Relaxed point defects in ZrSi (Pnma)

Each is one defect in a periodic cell, named by the atoms that it adds and removes. Nearby atoms may have rearranged, and its site needn't be the most stable one. Unless it was free, the lattice is the bulk crystal's, which may come from another functional.

Mo in place of one Zr atom (MoSi24Zr23), relaxed in r2SCAN:
48
Lattice="7.0063 -3.7937 -5.3167 14.0126 -7.5873 0 -7.0063 -7.5873 0" pbc="T T T"
Zr 15.244 -14.237 -4.66
Zr 8.237 -10.443 -4.657
Zr 15.238 -10.422 -4.655
Zr 8.237 -6.631 -4.663
Si 10.209 -16.13 -4.591
Zr 8.247 -14.222 -4.643
Si 3.155 -12.298 -4.591
Si 10.224 -12.324 -4.587
Si 17.206 -12.334 -4.59
Mo 1.255 -10.44 -4.635
Si 3.153 -8.576 -4.588
Si 10.212 -8.528 -4.59
Si 6.708 -12.335 -3.377
Si 13.712 -12.335 -3.389
Si -0.249 -8.575 -3.412
Si 6.705 -8.537 -3.393
Si 13.711 -8.521 -3.375
Si 6.75 -4.708 -3.414
Zr 11.75 -14.247 -3.324
Zr 4.72 -10.439 -3.314
Zr 11.741 -10.426 -3.313
Zr 4.739 -6.636 -3.335
Zr 11.737 -6.622 -3.31
Zr 4.742 -2.846 -3.329
Zr 9.268 -16.125 -1.991
Zr 2.275 -12.322 -1.999
Zr 9.27 -12.333 -1.99
Si 0.325 -10.428 -1.958
Zr 2.277 -8.536 -1.994
Zr 9.274 -8.538 -1.997
Zr 2.268 -4.737 -1.997
Si 7.305 -10.433 -1.928
Si 14.302 -10.433 -1.928
Si 0.301 -6.646 -1.941
Si 7.307 -6.628 -1.944
Si 7.339 -14.224 -1.839
Zr 5.779 -12.335 -0.658
Si 3.804 -10.431 -0.721
Si 10.798 -10.442 -0.721
Zr -1.233 -8.541 -0.678
Zr 5.777 -8.534 -0.669
Zr 12.779 -8.527 -0.659
Si -3.236 -6.645 -0.72
Si 3.81 -6.627 -0.734
Si 10.801 -6.642 -0.726
Zr -1.252 -4.756 -0.664
Zr 5.788 -4.724 -0.684
Si 3.794 -2.837 -0.727

Mo in place of one Si atom (MoSi23Zr24), relaxed in r2SCAN:
48
Lattice="7.0063 -3.7937 -5.3167 14.0126 -7.5873 0 -7.0063 -7.5873 0" pbc="T T T"
Zr 15.245 -14.203 -4.665
Zr 8.253 -10.418 -4.657
Zr 15.26 -10.436 -4.653
Zr 8.236 -6.656 -4.664
Si 10.233 -16.134 -4.591
Zr 8.263 -14.216 -4.571
Si 3.204 -12.339 -4.611
Si 10.229 -12.305 -4.593
Si 17.23 -12.328 -4.586
Zr 1.224 -10.432 -4.645
Si 3.198 -8.531 -4.61
Si 10.223 -8.522 -4.591
Si 6.704 -12.317 -3.375
Si 13.719 -12.31 -3.39
Si -0.273 -8.516 -3.374
Si 6.706 -8.55 -3.39
Si 13.721 -8.534 -3.37
Si 6.734 -4.758 -3.368
Zr 11.75 -14.206 -3.331
Zr 4.724 -10.43 -3.321
Zr 11.742 -10.419 -3.308
Zr 4.736 -6.651 -3.315
Zr 11.741 -6.635 -3.314
Zr 4.774 -2.85 -3.334
Zr 9.285 -16.119 -1.994
Zr 2.273 -12.396 -2.022
Zr 9.273 -12.327 -1.999
Zr 2.27 -8.471 -2.024
Zr 9.275 -8.545 -2.004
Zr 2.28 -4.73 -2.001
Si 7.281 -14.219 -1.897
Si 7.3 -10.437 -1.932
Si 14.318 -10.425 -1.933
Si 7.294 -6.686 -1.941
Si 0.292 -6.593 -1.95
Mo 0.37 -10.429 -1.82
Zr 5.763 -12.314 -0.66
Si 3.745 -10.431 -0.734
Si 10.806 -10.43 -0.725
Zr 5.767 -8.55 -0.667
Zr -1.223 -8.5 -0.677
Zr 12.787 -8.546 -0.656
Si 10.823 -6.654 -0.724
Si -3.201 -6.632 -0.731
Si 3.814 -6.626 -0.713
Zr 5.788 -4.767 -0.675
Zr -1.23 -4.734 -0.668
Si 3.826 -2.844 -0.738
